Relaxed structures from a DFT study of these cases:
- an O vacancy with added 2 H near the interface of amorphous Al2O3 on amorphous In3GaZn2O8
- an O vacancy near the interface of amorphous Al2O3 on amorphous In3GaZn2O8

They can include metastable forms and reference structures, such as a clean host or a free molecule. Learned potentials proposed many of the starting structures, and made any amorphous part.

A periodic cell (Al52Ga10H2In30O157Zn20, charge +2), relaxed in r2SCAN:
271
Lattice="11 0 0 0 11 0 0 0 26.1985" pbc="T T T"
O 0.305 10.037 0.22
O 7.537 9.478 0.296
In 8.193 3.532 0.412
O 5.376 7.092 0.357
In 2.497 3.714 0.697
Zn 3.595 0.319 0.783
Zn 6.993 0.272 0.867
O 9.165 5.207 0.965
Ga 5.66 5.252 1.046
In 9.398 9.093 1.131
O 5.965 3.207 1.155
In 3.387 7.423 1.151
O 1.265 7.711 1.16
O 3.797 5.199 1.441
In 0.056 5.986 1.448
O 9.124 2.225 1.69
Zn 10.997 2.354 1.668
O 3.248 9.645 1.736
O 3.256 2.01 1.914
Zn 1.315 9.728 1.987
O 0.965 3.952 2.264
O 5.831 0.119 2.409
O 9.447 7.458 2.414
O 0.831 0.753 2.598
O 8.838 10.529 2.579
O 6.49 5.731 2.681
Zn 8.425 5.718 2.715
In 5.304 2.112 2.805
O 3.928 7.251 3.173
Ga 2.317 1.511 3.492
Zn 8.846 2.725 3.533
Zn 4.118 5.192 3.452
Ga 10.281 0.042 3.609
O 0.571 6.482 3.615
O 0.227 9.405 3.643
In 4.261 9.446 3.583
O 7.141 1.962 3.936
O 9.415 4.51 3.996
Ga 10.195 7.7 4.135
O 4.72 3.532 4.196
O 6.149 8.923 4.173
In 7.247 10.704 4.161
O 3.568 0.373 4.271
In 0.633 4.409 4.333
Zn 2.301 7.105 4.331
O 10.036 1.534 4.606
In 6.419 6.902 4.59
O 2.641 5.271 4.833
O 1.766 2.568 4.891
O 8.538 7.14 5.018
O 2.942 8.712 5.224
Zn 1.173 9.471 5.396
O 8.903 10.185 5.522
In 6.311 2.88 5.635
O 6.848 5.001 5.657
O 10.855 8.073 5.906
O 6.36 0.48 5.995
Zn 4.318 0.494 6.058
In 8.951 4.996 6.068
In 3.135 3.895 6.221
O 0.095 4.838 6.309
O 5.14 6.921 6.262
In 9.16 1.06 6.484
Zn 1.183 1.583 6.541
O 4.513 2.37 6.605
O 8.127 2.962 6.751
In 8.902 8.423 6.855
O 1.184 10.652 6.867
Zn 0.387 6.553 7.097
In 3.885 8.25 7.139
Zn 5.868 5.478 7.314
O 10.617 1.992 7.527
O 4.306 10.294 7.615
O 2.125 2.833 7.747
O 9.365 6.428 7.66
O 1.791 7.755 7.878
O 7.172 8.738 7.968
In 6.439 10.755 8.018
O 4.176 4.71 8.066
Ga 0.941 9.469 8.229
O 8.37 0.546 8.391
In 4.006 2.532 8.7
O 10.182 9.151 8.79
O 5.962 1.707 8.912
In 7.794 2.777 8.861
O 6.837 4.825 8.905
In 0.381 3.021 9.112
O 4.387 8.018 9.239
Zn 8.647 5.598 9.26
O 9.45 3.855 9.732
Zn 2.283 7.503 9.831
In 6.57 8.14 9.894
O 1.822 9.646 9.851
In 3.959 10.102 9.871
O 3.261 1.071 9.997
In 4.816 5.205 10.041
In 9.276 0.075 10.188
O 6.088 10.184 10.214
Ga 10.164 8.047 10.339
O 10.858 1.35 10.406
O 1.827 3.736 10.405
O 8.509 7.199 10.417
O 0.533 6.897 10.623
Zn 1.498 0.435 10.667
O 4.637 3.249 10.71
Zn 5.97 1.659 10.913
O 7.97 1.683 10.894
O 3.21 6.309 11.062
O 6.027 6.473 11.152
O 9.869 9.506 11.527
Ga 3.007 2.744 11.559
In 9.261 2.959 11.876
In 1.435 5.31 11.851
O 3.767 9.505 11.997
Zn 7.883 6.401 12.153
O 2.131 1.275 12.323
In 4.509 7.451 12.306
O 10.836 4.046 12.488
O 5.315 1.2 12.655
O 7.999 4.557 12.678
O 6.288 8.53 12.684
Zn 5.583 10.318 12.686
O 2.91 4.079 12.833
O 10.058 1.421 13.319
Ga 9.972 8.939 13.297
O 8.753 7.533 13.531
Ga 0.879 1.43 13.615
In 2.51 9.478 13.644
O 0.676 8.375 13.735
O 3.435 7.539 14.024
O 0.993 5.656 14.063
Ga 5.895 1.983 14.177
O 5.616 3.843 14.242
Al 0.046 4.213 14.209
Al 7.39 4.175 14.265
Zn 3.782 4.446 14.4
O 7.702 2.412 14.462
In 7.197 8.552 14.56
O 6.399 10.489 14.621
O 1.345 10.935 14.585
O 1.037 2.87 14.747
O 9.433 9.91 14.812
Al 0.82 7.098 14.961
In 9.185 1.084 15.204
O 9.662 4.415 15.313
O 7.348 5.589 15.429
O 3.128 9.398 15.744
O 5.271 1.559 15.919
O 4.076 5.779 15.918
O 10.271 7.256 15.873
Al 3.673 7.644 15.856
O 5.683 7.652 15.941
Al 9.04 5.977 15.984
Al 6.189 0.068 16.247
O 3.064 3.551 16.308
O 1.965 6.92 16.266
Al 9.807 8.958 16.296
Al 1.863 10.525 16.268
Al 5.785 5.841 16.399
Al 1.322 2.633 16.504
O 8.125 8.428 16.618
O 10.495 2.028 16.695
Al 2.44 5.234 16.744
O 7.87 0.387 16.764
O 2.174 1.142 16.856
Al 4.589 2.863 16.936
O 0.333 9.7 16.941
O 0.758 4.328 17.083
Al 9.866 3.635 17.195
O 5.771 4.173 17.222
O 5.543 9.861 17.344
Al 6.56 8.301 17.446
O 8.995 5.233 17.619
O 8.114 2.92 17.677
O 3.914 7.776 17.905
Al 7.35 4.482 18.001
O 6.654 6.357 18.012
O 2.585 10.267 18.232
Al 7.936 1.285 18.277
Al 4.12 9.46 18.302
O 4.245 2.056 18.447
O 2.6 5.351 18.517
Al 2.614 1.157 18.684
Al 0.871 9.602 18.671
O 1.466 2.542 18.789
Al 1.146 4.349 19.038
O 6.498 0.702 19.142
O 10.253 3.5 19.088
Al 2.828 7.003 19.054
O 6.82 8.592 19.203
O 10.124 9.067 19.218
O 9.31 0.914 19.328
O 1.367 7.997 19.295
Al 10.886 1.846 19.449
O 0.109 5.758 19.54
O 0.715 0.166 19.557
H 7.681 4.518 19.673
Al 7.159 6.929 19.674
Al 9.493 4.995 19.808
Al 10.614 7.428 19.777
O 8.861 6.716 19.95
Al 5.088 1.599 19.956
O 4.55 9.603 20.029
Al 6.335 10.056 20.214
Al 9.463 10.376 20.2
O 3.323 0.986 20.421
O 3.585 6.743 20.662
O 1.822 4.232 20.88
O 6.059 6.211 20.885
O 5.907 2.921 20.979
O 7.944 10.203 21.016
O 0.359 1.889 21.243
Al 0.896 0.186 21.407
O 5.581 0.438 21.375
Al 3.798 10.536 21.409
O 2.065 9.857 21.539
Al 5.88 4.588 21.591
O 9.72 4.61 21.566
Al 2.825 5.472 21.598
O 10.799 7.528 21.616
O 10.373 10.352 21.71
Al 4.952 7.451 21.794
O 6.163 8.743 21.948
H 10.029 8.002 21.975
Al 1.299 3.053 22.076
Al 6.481 1.691 22.318
O 4.193 4.559 22.345
Al 1.747 8.267 22.449
Al 10.961 5.684 22.487
O 1.664 6.4 22.551
Al 7.523 9.6 22.616
O 8.133 2.278 22.693
O 3.552 8.306 22.681
O 7.105 4.799 22.9
O 2.635 2.343 23.045
Al 8.745 4.051 22.955
O 0.579 4.072 23.304
O 3.962 10.913 23.258
O 0.915 0.367 23.43
O 8.966 8.877 23.405
Al 10.433 10.063 23.442
O 6.996 0.082 23.559
Al 3.999 3.295 23.584
O 5.143 6.672 23.574
O 5.509 2.379 23.678
O 9.69 5.915 23.704
O 0.69 8.791 23.849
Al 2.567 0.749 23.86
Al 6.519 5.812 24.245
Al 8.506 1.512 24.282
Al 4.12 7.961 24.298
Al 9.174 7.389 24.449
Al 5.372 10.844 24.353
O 9.771 0.316 24.606
O 9.31 3.351 24.587
O 7.488 7.151 24.886
O 5.336 9.147 24.86
Al 0.04 3.811 24.971
O 3.923 3.37 25.337
O 2.738 7.932 25.342
Al 0.484 0.578 25.418
O 2.303 0.519 25.543
O 6.429 4.632 25.539
O 7.401 1.809 25.644
Al 5.622 2.59 25.612
Al 0.947 8.375 25.641
O 5.134 0.786 25.831
O 10.201 7.767 25.797
O 0.44 2.306 25.876
Al 6.493 8.257 25.876
O 0.966 4.941 25.954

A periodic cell (Al52Ga10H2In30O157Zn20, charge +2), relaxed in r2SCAN:
271
Lattice="11 0 0 0 11 0 0 0 26.1985" pbc="T T T"
O 0.281 10.034 0.213
In 8.161 3.552 0.333
O 7.588 9.549 0.309
O 5.389 7.153 0.39
In 2.485 3.7 0.711
Zn 3.59 0.306 0.767
O 9.202 5.13 1.01
Ga 5.651 5.283 1.035
O 5.941 3.228 1.132
In 9.42 9.044 1.118
Zn 7.493 0.43 1.155
In 3.385 7.439 1.152
O 1.261 7.718 1.161
O 3.782 5.215 1.434
In 0.066 5.975 1.441
O 8.986 2.115 1.624
Zn 10.908 2.287 1.67
O 3.235 9.656 1.748
O 3.245 1.999 1.915
Zn 1.296 9.76 1.984
O 0.913 3.877 2.26
O 5.943 0.149 2.375
O 9.442 7.423 2.406
O 0.797 0.726 2.63
O 8.845 10.519 2.565
O 6.479 5.737 2.686
Zn 8.409 5.692 2.708
In 5.308 2.099 2.771
O 3.922 7.247 3.179
Zn 4.12 5.179 3.439
Ga 2.303 1.496 3.484
Zn 8.831 2.723 3.489
O 0.568 6.45 3.606
O 0.21 9.37 3.641
In 4.236 9.426 3.594
Ga 10.237 10.987 3.707
O 7.14 1.976 3.946
O 9.398 4.491 3.992
Ga 10.195 7.668 4.126
O 4.72 3.517 4.173
O 6.124 8.929 4.2
In 7.208 10.711 4.175
O 3.583 0.369 4.259
In 0.62 4.371 4.323
Zn 2.295 7.08 4.329
O 10.024 1.566 4.583
In 6.407 6.902 4.585
O 2.635 5.245 4.814
O 1.769 2.546 4.897
O 8.53 7.149 5.013
O 2.923 8.693 5.225
Zn 1.162 9.451 5.395
O 8.954 10.221 5.447
In 6.298 2.906 5.618
O 6.842 5.014 5.654
O 10.847 8.056 5.903
Zn 4.326 0.5 6.05
O 6.378 0.487 6.01
In 8.946 4.992 6.064
In 3.123 3.886 6.219
O 0.091 4.833 6.295
O 5.124 6.917 6.257
In 9.139 1.099 6.466
Zn 1.18 1.572 6.546
O 4.514 2.373 6.602
O 8.108 2.983 6.756
In 8.911 8.421 6.839
O 1.169 10.643 6.858
Zn 0.385 6.541 7.099
In 3.878 8.25 7.134
Zn 5.859 5.482 7.312
O 10.609 2.007 7.512
O 4.305 10.295 7.603
O 2.122 2.823 7.75
O 9.363 6.422 7.655
O 1.783 7.751 7.876
O 7.182 8.744 7.937
In 6.437 10.759 8.024
O 4.168 4.709 8.063
Ga 0.937 9.467 8.228
O 8.372 0.552 8.373
In 4.004 2.533 8.7
O 10.176 9.151 8.781
O 5.958 1.71 8.92
In 7.784 2.786 8.863
O 6.828 4.835 8.905
In 0.375 3.022 9.109
O 4.391 8.015 9.226
Zn 8.645 5.598 9.257
O 9.444 3.857 9.732
Zn 2.27 7.507 9.829
O 1.822 9.643 9.846
In 6.569 8.13 9.865
In 3.963 10.098 9.866
O 3.267 1.064 9.99
In 4.803 5.215 10.037
In 9.274 0.082 10.175
O 6.095 10.171 10.194
Ga 10.154 8.053 10.335
O 10.864 1.344 10.39
O 1.819 3.748 10.402
O 8.5 7.203 10.408
O 0.519 6.9 10.619
Zn 1.507 0.439 10.662
O 4.628 3.257 10.71
Zn 5.963 1.671 10.918
O 7.967 1.687 10.888
O 3.201 6.321 11.058
O 6.02 6.483 11.146
O 9.861 9.513 11.519
Ga 2.998 2.765 11.561
In 9.248 2.967 11.881
In 1.423 5.322 11.851
O 3.766 9.514 11.992
Zn 7.871 6.416 12.152
O 2.126 1.293 12.317
In 4.506 7.459 12.303
O 10.831 4.047 12.486
O 5.315 1.205 12.655
O 7.991 4.57 12.674
O 6.28 8.535 12.693
Zn 5.577 10.323 12.699
O 2.905 4.099 12.833
O 10.054 1.427 13.315
Ga 9.965 8.952 13.292
O 8.748 7.545 13.525
Ga 0.876 1.443 13.612
In 2.505 9.486 13.638
O 0.67 8.387 13.728
O 3.428 7.546 14.019
O 0.976 5.67 14.054
Ga 5.892 1.995 14.176
O 5.613 3.854 14.238
Al 0.036 4.223 14.207
Al 7.387 4.189 14.265
Zn 3.779 4.458 14.402
O 7.7 2.424 14.454
In 7.194 8.561 14.563
O 6.397 10.5 14.622
O 1.345 10.946 14.577
O 1.03 2.882 14.746
O 9.427 9.921 14.809
Al 0.812 7.111 14.956
In 9.182 1.096 15.202
O 9.648 4.428 15.305
O 7.339 5.605 15.424
O 3.125 9.41 15.733
O 5.267 1.573 15.917
O 4.07 5.792 15.918
O 10.264 7.269 15.868
Al 3.668 7.656 15.852
O 5.677 7.666 15.941
Al 9.032 5.991 15.979
Al 6.186 0.082 16.248
O 3.057 3.565 16.305
O 1.959 6.933 16.258
Al 9.803 8.971 16.294
Al 1.861 10.536 16.262
Al 5.779 5.856 16.4
Al 1.315 2.648 16.506
O 8.12 8.441 16.618
O 10.486 2.044 16.692
Al 2.432 5.247 16.742
O 7.866 0.401 16.763
O 2.163 1.153 16.852
Al 4.582 2.876 16.936
O 0.329 9.713 16.933
O 0.749 4.346 17.076
Al 9.857 3.651 17.195
O 5.764 4.186 17.222
O 5.539 9.875 17.343
Al 6.555 8.315 17.446
O 8.986 5.248 17.613
O 8.108 2.935 17.676
O 3.909 7.79 17.903
Al 7.344 4.497 18.003
O 6.647 6.373 18.012
O 2.584 10.275 18.22
Al 7.933 1.3 18.276
Al 4.118 9.473 18.304
O 4.23 2.063 18.442
O 2.593 5.366 18.515
Al 2.595 1.163 18.685
Al 0.868 9.617 18.664
O 1.46 2.563 18.777
Al 1.139 4.366 19.039
O 6.492 0.722 19.14
O 10.245 3.515 19.085
Al 2.822 7.019 19.053
O 6.816 8.61 19.203
O 10.12 9.085 19.209
O 9.31 0.925 19.322
O 1.36 8.01 19.284
Al 10.882 1.863 19.446
O 0.73 0.191 19.541
O 0.1 5.772 19.538
H 7.677 4.535 19.672
Al 7.153 6.946 19.675
Al 9.486 5.009 19.813
Al 10.609 7.443 19.773
Al 5.075 1.617 19.949
O 8.855 6.731 19.948
O 4.547 9.626 20.028
Al 6.33 10.075 20.216
Al 9.454 10.389 20.194
O 3.312 1.001 20.422
O 3.574 6.764 20.663
O 1.812 4.246 20.882
O 6.051 6.235 20.887
O 5.888 2.957 20.964
O 7.939 10.22 21.015
O 0.361 1.905 21.235
Al 0.904 0.203 21.398
O 5.578 0.466 21.373
Al 3.792 10.553 21.412
O 2.062 9.863 21.527
Al 5.866 4.618 21.603
O 9.711 4.616 21.567
Al 2.812 5.491 21.598
O 10.793 7.543 21.609
O 10.378 10.369 21.691
Al 4.944 7.472 21.799
O 6.154 8.77 21.945
H 10.022 8.013 21.968
Al 1.293 3.066 22.083
Al 6.454 1.742 22.297
O 4.18 4.588 22.349
Al 1.747 8.279 22.448
Al 10.95 5.696 22.489
O 1.653 6.414 22.553
Al 7.52 9.613 22.615
O 8.114 2.289 22.684
O 3.549 8.319 22.689
O 7.098 4.825 22.907
Al 8.731 4.055 22.956
O 2.629 2.362 23.059
O 0.567 4.084 23.311
O 3.958 10.923 23.252
O 0.916 0.381 23.415
O 8.973 8.896 23.385
Al 10.44 10.077 23.421
O 7.007 0.1 23.567
Al 3.989 3.328 23.594
O 5.151 6.7 23.576
O 5.5 2.418 23.666
O 9.671 5.945 23.688
O 0.691 8.806 23.846
Al 2.569 0.762 23.873
Al 8.419 1.436 24.248
Al 6.539 5.868 24.25
Al 4.133 7.988 24.306
Al 9.174 7.418 24.437
Al 5.369 10.867 24.364
O 9.755 0.318 24.582
O 9.293 3.389 24.583
O 7.49 7.218 24.898
O 5.346 9.174 24.866
Al 0.022 3.809 24.978
O 3.918 3.416 25.342
O 2.744 7.952 25.345
Al 0.454 0.582 25.406
O 2.26 0.525 25.549
O 7.363 1.813 25.621
Al 5.581 2.547 25.623
O 6.464 4.718 25.564
Al 0.953 8.379 25.636
O 5.016 0.832 25.772
O 10.221 7.737 25.785
O 0.382 2.298 25.895
Al 6.512 8.335 25.916
O 0.969 4.929 25.961

A periodic cell (Al52Ga10H2In30O157Zn20, charge +1, net moment 1 μB), relaxed in r2SCAN:
271
Lattice="11 0 0 0 11 0 0 0 26.1985" pbc="T T T"
O 0.287 10.025 0.207
O 7.598 9.539 0.305
In 8.145 3.544 0.358
O 5.377 7.146 0.365
In 2.486 3.689 0.718
Zn 3.597 0.298 0.774
O 9.207 5.125 0.987
Ga 5.644 5.275 1.031
O 5.939 3.217 1.129
In 9.426 9.029 1.13
Zn 7.517 0.424 1.17
In 3.379 7.431 1.158
O 1.256 7.707 1.158
O 3.78 5.209 1.43
In 0.074 5.954 1.456
O 8.981 2.096 1.622
Zn 10.908 2.265 1.687
O 3.237 9.643 1.744
O 3.243 1.988 1.913
Zn 1.297 9.754 1.993
O 0.908 3.866 2.258
O 5.949 0.145 2.358
O 9.45 7.403 2.407
O 0.798 0.707 2.635
O 8.854 10.506 2.567
O 6.484 5.731 2.666
Zn 8.413 5.681 2.7
In 5.307 2.086 2.776
O 3.921 7.236 3.18
Zn 4.128 5.175 3.443
Ga 2.304 1.477 3.489
Zn 8.834 2.71 3.497
O 0.575 6.434 3.61
O 0.213 9.349 3.643
In 4.235 9.412 3.602
Ga 10.229 10.96 3.74
O 7.142 1.964 3.947
O 9.399 4.485 3.984
Ga 10.203 7.65 4.133
O 4.729 3.513 4.169
O 6.135 8.914 4.174
In 7.204 10.7 4.175
O 3.602 0.364 4.255
In 0.623 4.353 4.33
Zn 2.299 7.069 4.346
O 10.037 1.566 4.583
In 6.413 6.892 4.586
O 2.637 5.232 4.812
O 1.778 2.534 4.9
O 8.538 7.141 5.019
O 2.932 8.683 5.235
Zn 1.168 9.439 5.4
O 8.974 10.219 5.429
In 6.302 2.899 5.62
O 6.843 5.007 5.655
O 10.858 8.041 5.911
O 6.382 0.469 6.014
Zn 4.33 0.489 6.056
In 8.949 4.988 6.064
In 3.13 3.883 6.225
O 0.091 4.817 6.303
O 5.139 6.922 6.269
In 9.141 1.096 6.465
Zn 1.193 1.555 6.548
O 4.519 2.364 6.605
O 8.116 2.979 6.757
In 8.917 8.413 6.845
O 1.189 10.627 6.866
Zn 0.39 6.525 7.111
In 3.882 8.244 7.152
Zn 5.867 5.481 7.318
O 10.623 1.966 7.527
O 4.306 10.294 7.625
O 9.369 6.417 7.662
O 2.126 2.816 7.753
O 1.787 7.737 7.895
O 7.193 8.746 7.955
In 6.439 10.755 8.037
O 4.176 4.7 8.071
Ga 0.943 9.455 8.238
O 8.372 0.552 8.375
In 4.009 2.529 8.704
O 10.181 9.148 8.8
O 5.958 1.701 8.928
In 7.789 2.778 8.864
O 6.836 4.826 8.913
In 0.381 3.016 9.103
Zn 8.65 5.593 9.261
O 4.392 8.013 9.252
O 9.455 3.852 9.736
Zn 2.287 7.493 9.842
In 6.578 8.126 9.881
O 1.823 9.645 9.86
In 3.958 10.105 9.876
O 3.253 1.079 10.018
In 4.824 5.207 10.043
In 9.272 0.062 10.176
O 6.09 10.169 10.232
Ga 10.17 8.04 10.35
O 10.843 1.358 10.422
O 1.822 3.722 10.412
O 8.516 7.189 10.427
O 0.54 6.892 10.646
Zn 1.481 0.43 10.671
O 4.64 3.252 10.721
Zn 5.976 1.69 10.931
O 7.97 1.68 10.898
O 3.216 6.299 11.076
O 6.035 6.469 11.17
O 9.881 9.498 11.54
Ga 3.007 2.721 11.553
In 9.281 2.952 11.862
In 1.442 5.295 11.855
O 3.772 9.504 12.002
Zn 7.884 6.389 12.159
O 2.125 1.256 12.334
In 4.515 7.453 12.308
O 10.834 4.055 12.504
O 5.312 1.198 12.663
O 8.004 4.542 12.687
O 6.292 8.531 12.702
Zn 5.603 10.319 12.652
O 2.9 4.048 12.842
O 10.059 1.425 13.335
Ga 9.975 8.922 13.302
Ga 0.88 1.425 13.626
O 8.755 7.515 13.552
In 2.512 9.479 13.643
O 0.68 8.368 13.753
O 3.436 7.539 14.029
O 1.013 5.642 14.095
Ga 5.895 1.967 14.19
Al 0.05 4.208 14.223
O 5.614 3.831 14.255
Al 7.387 4.164 14.27
Zn 3.78 4.438 14.395
O 7.697 2.405 14.489
In 7.203 8.564 14.564
O 6.413 10.505 14.627
O 1.343 10.927 14.595
O 1.033 2.861 14.764
O 9.433 9.901 14.818
Al 0.827 7.093 14.975
In 9.188 1.078 15.211
O 9.664 4.415 15.325
O 7.344 5.575 15.439
O 3.137 9.4 15.748
O 5.27 1.555 15.936
O 4.074 5.775 15.917
O 10.278 7.251 15.887
Al 3.678 7.645 15.855
O 5.684 7.649 15.944
Al 9.036 5.98 15.983
Al 6.197 0.07 16.256
O 3.06 3.549 16.32
O 1.972 6.929 16.282
Al 9.812 8.952 16.301
Al 1.867 10.52 16.272
Al 5.782 5.838 16.401
Al 1.321 2.634 16.523
O 8.128 8.42 16.626
O 10.491 2.029 16.714
Al 2.439 5.235 16.745
O 7.878 0.383 16.778
O 2.166 1.136 16.866
Al 4.583 2.86 16.946
O 0.335 9.698 16.945
O 0.756 4.336 17.086
Al 9.863 3.642 17.196
O 5.762 4.173 17.236
O 5.549 9.859 17.345
Al 6.56 8.296 17.448
O 8.991 5.238 17.623
O 8.111 2.925 17.683
O 3.924 7.775 17.913
Al 7.346 4.486 18.005
O 6.649 6.359 18.016
O 2.59 10.258 18.231
Al 7.938 1.291 18.283
Al 4.126 9.46 18.303
O 4.231 2.049 18.453
O 2.601 5.355 18.521
Al 2.595 1.148 18.697
Al 0.874 9.606 18.674
O 1.467 2.555 18.783
Al 1.142 4.358 19.041
O 6.496 0.711 19.142
O 10.249 3.507 19.089
Al 2.826 7.009 19.054
O 6.819 8.597 19.206
O 10.126 9.077 19.219
O 9.315 0.917 19.33
O 1.363 7.998 19.289
Al 10.887 1.855 19.447
O 0.74 0.186 19.543
O 0.102 5.765 19.533
H 7.679 4.526 19.675
Al 7.153 6.933 19.679
Al 9.489 5.003 19.806
Al 10.611 7.434 19.777
O 8.856 6.724 19.947
Al 5.079 1.605 19.957
O 4.55 9.616 20.028
Al 6.332 10.062 20.218
Al 9.456 10.381 20.2
O 3.309 0.99 20.433
O 3.574 6.759 20.668
O 1.809 4.242 20.887
O 6.05 6.221 20.887
O 5.893 2.942 20.967
O 7.941 10.212 21.017
O 0.363 1.898 21.236
Al 0.912 0.196 21.406
O 5.578 0.452 21.371
Al 3.794 10.539 21.415
O 2.065 9.845 21.52
Al 5.869 4.602 21.605
O 9.716 4.614 21.561
Al 2.813 5.484 21.6
O 10.786 7.525 21.613
O 10.383 10.362 21.692
Al 4.948 7.46 21.805
O 6.161 8.757 21.941
H 10.015 7.997 21.972
Al 1.289 3.061 22.088
Al 6.464 1.717 22.309
O 4.181 4.58 22.345
Al 10.949 5.691 22.491
Al 1.759 8.274 22.459
O 1.655 6.41 22.556
Al 7.519 9.611 22.62
O 8.121 2.291 22.674
O 3.558 8.315 22.697
O 7.1 4.822 22.905
Al 8.736 4.06 22.953
O 2.629 2.362 23.06
O 3.958 10.918 23.25
O 0.561 4.079 23.314
O 0.929 0.372 23.401
O 8.973 8.891 23.386
Al 10.442 10.072 23.423
O 6.998 0.102 23.55
Al 3.991 3.324 23.595
O 5.152 6.689 23.571
O 5.501 2.415 23.659
O 9.66 5.931 23.686
O 0.693 8.801 23.843
Al 2.574 0.762 23.877
Al 8.461 1.487 24.257
Al 6.538 5.859 24.252
Al 4.14 7.976 24.318
Al 9.171 7.409 24.439
Al 5.372 10.862 24.363
O 9.766 0.324 24.574
O 9.295 3.367 24.575
O 7.488 7.21 24.895
O 5.356 9.169 24.858
Al 0.021 3.801 24.987
O 3.92 3.412 25.339
O 2.742 7.945 25.34
Al 0.458 0.574 25.417
O 2.262 0.525 25.549
O 7.365 1.817 25.608
Al 5.583 2.541 25.621
O 6.458 4.707 25.557
Al 0.952 8.372 25.639
O 5.011 0.829 25.762
O 10.221 7.734 25.777
O 0.373 2.288 25.898
Al 6.515 8.33 25.919
O 0.973 4.92 25.958
